Relaxed structures: P63/mmc Mg(0001) on P42/mnm TaO2(100)

13 cells of Mg(0001) on 8 of TaO2(100), with [2-750] along [001]; the film is strained by +0.9% and +0.8% in the plane and −0.2% along its normal. The learned potential PET-MAD placed the film on the substrate, for up to three pairs of terminations. DFT then relaxed up to 6 Å on each side of the interface, with the rest of the substrate held and the rest of the film rigid, and the same atoms of each slab alone.

The interface (Mg65O80Ta40), relaxed in r2SCAN+rVV10:
185
Lattice="-11.4136 0 0 -5.7068 -9.896 0 0 0 38.4" pbc="T T F"
O -15.69 -9.511 7.308
O -12.837 -9.511 7.308
O -9.983 -9.511 7.308
O -7.13 -9.511 7.308
O -12.837 -4.563 7.308
O -9.983 -4.563 7.308
O -7.13 -4.563 7.308
O -4.277 -4.563 7.308
Ta -14.262 -5.001 8.544
Ta -11.409 -5.001 8.544
Ta -8.555 -5.001 8.544
Ta -5.702 -5.001 8.544
Ta -11.409 -0.053 8.544
Ta -8.555 -0.053 8.544
Ta -5.702 -0.053 8.544
Ta -2.848 -0.053 8.544
O -12.838 -6.28 9.237
O -9.984 -6.28 9.237
O -7.131 -6.28 9.237
O -4.277 -6.28 9.237
O -9.984 -1.332 9.237
O -7.131 -1.332 9.237
O -4.277 -1.332 9.237
O -1.424 -1.332 9.237
O -14.271 -8.613 9.895
O -11.418 -8.613 9.895
O -8.565 -8.613 9.895
O -5.711 -8.613 9.895
O -11.418 -3.665 9.895
O -8.564 -3.665 9.895
O -5.711 -3.665 9.895
O -2.858 -3.665 9.895
Ta -15.694 -7.442 10.921
Ta -12.841 -7.442 10.921
Ta -9.988 -7.442 10.921
Ta -7.134 -7.442 10.921
Ta -12.841 -2.494 10.921
Ta -9.988 -2.494 10.921
Ta -7.134 -2.494 10.921
Ta -4.281 -2.494 10.921
O -14.271 -6.28 11.89
O -11.418 -6.28 11.89
O -8.564 -6.28 11.89
O -5.711 -6.28 11.89
O -11.418 -1.332 11.89
O -8.564 -1.332 11.89
O -5.711 -1.332 11.89
O -2.858 -1.332 11.89
O -15.696 -8.793 12.341
O -12.843 -8.793 12.341
O -9.989 -8.793 12.341
O -7.136 -8.793 12.341
O -12.843 -3.845 12.341
O -9.989 -3.845 12.341
O -7.136 -3.845 12.341
O -4.283 -3.845 12.341
Ta -11.414 -4.948 13.386
Ta -8.56 -4.948 13.386
Ta -5.707 -4.948 13.386
Ta -2.853 -4.948 13.386
Ta -8.56 0 13.386
Ta -5.707 0 13.386
Ta -2.853 0 13.386
Ta 0 0 13.386
O -9.934 -6.072 14.37
O -7.191 -6.071 14.387
O -4.235 -6.083 14.359
O -12.875 -6.03 14.446
O -9.953 -1.108 14.45
O -4.279 -1.123 14.4
O -1.47 -1.146 14.355
O -7.15 -1.108 14.485
O -11.46 -8.554 14.786
O -5.764 -8.571 14.773
O -14.235 -8.488 14.793
O -8.572 -8.506 14.798
O -11.342 -3.613 14.809
O -2.877 -3.53 14.789
O -5.797 -3.666 14.854
O -8.562 -3.587 14.906
Ta -10.133 -7.404 15.814
Ta -7.043 -7.445 15.834
Ta -4.396 -7.429 15.815
Ta -4.375 -2.483 15.839
Ta -12.745 -2.45 15.822
Ta -12.772 -7.455 15.89
Ta -10.066 -2.454 15.879
Ta -7.057 -2.464 15.895
O -8.581 -6.351 16.814
O -14.303 -6.466 16.884
O -2.884 -1.472 16.881
O -11.431 -1.283 16.865
O -11.438 -6.277 16.959
O -5.71 -6.338 16.963
O -8.568 -1.536 17.01
O -15.61 -8.883 17.105
O -5.685 -1.44 17.053
O -9.876 -8.771 17.19
O -4.271 -3.904 17.223
O -12.977 -3.847 17.178
O -12.816 -8.838 17.348
O -7.152 -8.794 17.259
O -10.037 -3.851 17.448
O -7.12 -3.908 17.478
Ta -8.6 -5.027 18.146
Ta -2.835 -0.017 18.242
Ta -14.304 -5.077 18.295
Ta -8.642 -0.007 18.285
Ta -17.008 -9.835 18.379
Ta -11.199 -9.838 18.364
Ta -5.474 -4.972 18.395
Ta -11.73 -4.831 18.358
O -7.224 -5.925 19.284
O -10.026 -5.816 19.273
O -1.364 -1.217 19.261
O -9.998 -1.202 19.409
O -4.334 -6.182 19.507
O -12.711 -6.141 19.464
O -4.205 -1.212 19.515
O -7.082 -1.055 19.486
Mg -2.741 -2.506 19.952
Mg -11.148 -7.266 20.152
Mg -7.16 -7.776 20.284
Mg -15.482 -7.96 20.4
Mg -5.684 -2.296 20.373
Mg -8.56 -2.167 20.378
Mg -11.441 -2.024 20.497
Mg -12.835 -9.45 20.939
Mg -9.589 -9.618 20.965
Mg -7.251 -4.773 20.974
Mg -10.081 -4.641 20.975
Mg -12.934 -4.919 21.092
Mg -4.372 -4.878 21.101
Mg -5.397 -7.183 23.229
Mg -8.436 -6.53 23.232
Mg -10.073 -0.36 23.179
Mg -7.47 -9.56 23.252
Mg -13.739 -7.885 23.317
Mg -3.914 -1.933 23.259
Mg -9.154 -3.361 23.415
Mg -12.248 -2.682 23.355
Mg -7.008 -1.203 23.39
Mg -10.697 -8.741 23.467
Mg -11.39 -5.755 23.456
Mg -6.089 -4.132 23.533
Mg -3.034 -4.928 23.606
Mg -12.303 -9.271 25.944
Mg -15.376 -8.51 25.944
Mg -7.035 -7.748 25.944
Mg -10.108 -6.987 25.944
Mg -13.181 -6.226 25.944
Mg -4.841 -5.465 25.944
Mg -7.913 -4.703 25.944
Mg -10.986 -3.942 25.944
Mg -2.646 -3.181 25.944
Mg -5.719 -2.42 25.944
Mg -8.791 -1.659 25.944
Mg -11.864 -0.897 25.944
Mg -3.524 -0.136 25.944
Mg -7.473 -9.522 28.532
Mg -10.546 -8.76 28.532
Mg -13.619 -7.999 28.532
Mg -5.278 -7.238 28.532
Mg -8.351 -6.477 28.532
Mg -11.424 -5.715 28.532
Mg -3.083 -4.954 28.532
Mg -6.156 -4.193 28.532
Mg -9.229 -3.432 28.532
Mg -12.302 -2.671 28.532
Mg -3.961 -1.909 28.532
Mg -7.034 -1.148 28.532
Mg -10.107 -0.387 28.532
Mg -12.305 -9.27 31.139
Mg -15.377 -8.508 31.139
Mg -7.037 -7.747 31.139
Mg -10.11 -6.986 31.139
Mg -13.183 -6.225 31.139
Mg -4.842 -5.463 31.139
Mg -7.915 -4.702 31.139
Mg -10.988 -3.941 31.139
Mg -2.647 -3.18 31.139
Mg -5.72 -2.418 31.139
Mg -8.793 -1.657 31.139
Mg -11.866 -0.896 31.139
Mg -3.525 -0.135 31.139

The strained slab of P63/mmc Mg(0001) alone (Mg65), relaxed in r2SCAN+rVV10:
65
Lattice="-11.4136 0 0 -5.7068 -9.896 0 0 0 24" pbc="T T F"
Mg -12.257 -9.296 6.809
Mg -15.329 -8.534 6.808
Mg -6.989 -7.773 6.811
Mg -10.062 -7.01 6.811
Mg -13.133 -6.25 6.811
Mg -4.793 -5.49 6.812
Mg -7.867 -4.729 6.81
Mg -10.939 -3.966 6.811
Mg -2.598 -3.205 6.812
Mg -5.671 -2.443 6.811
Mg -8.745 -1.686 6.812
Mg -11.814 -0.92 6.81
Mg -3.475 -0.162 6.81
Mg -7.427 -9.548 9.416
Mg -10.5 -8.787 9.412
Mg -13.574 -8.024 9.415
Mg -5.232 -7.264 9.416
Mg -8.304 -6.503 9.416
Mg -11.379 -5.741 9.417
Mg -3.037 -4.98 9.417
Mg -6.11 -4.218 9.414
Mg -9.184 -3.459 9.415
Mg -12.254 -2.694 9.415
Mg -3.916 -1.935 9.419
Mg -6.99 -1.174 9.416
Mg -10.06 -0.412 9.414
Mg -12.26 -9.299 11.998
Mg -15.333 -8.538 11.998
Mg -6.992 -7.777 11.998
Mg -10.065 -7.015 11.998
Mg -13.138 -6.254 11.998
Mg -4.797 -5.493 11.998
Mg -7.87 -4.732 11.998
Mg -10.943 -3.97 11.998
Mg -2.602 -3.209 11.998
Mg -5.675 -2.448 11.998
Mg -8.748 -1.687 11.998
Mg -11.821 -0.925 11.998
Mg -3.48 -0.164 11.998
Mg -7.43 -9.55 14.585
Mg -10.503 -8.789 14.585
Mg -13.575 -8.027 14.585
Mg -5.235 -7.266 14.585
Mg -8.308 -6.505 14.585
Mg -11.38 -5.744 14.585
Mg -3.04 -4.982 14.585
Mg -6.113 -4.221 14.585
Mg -9.186 -3.46 14.585
Mg -12.258 -2.699 14.585
Mg -3.918 -1.937 14.585
Mg -6.991 -1.176 14.585
Mg -10.064 -0.415 14.585
Mg -12.261 -9.298 17.192
Mg -15.334 -8.536 17.192
Mg -6.993 -7.775 17.192
Mg -10.066 -7.014 17.192
Mg -13.139 -6.253 17.192
Mg -4.798 -5.492 17.192
Mg -7.871 -4.73 17.192
Mg -10.944 -3.969 17.192
Mg -2.603 -3.208 17.192
Mg -5.676 -2.447 17.192
Mg -8.749 -1.685 17.192
Mg -11.822 -0.924 17.192
Mg -3.482 -0.163 17.192
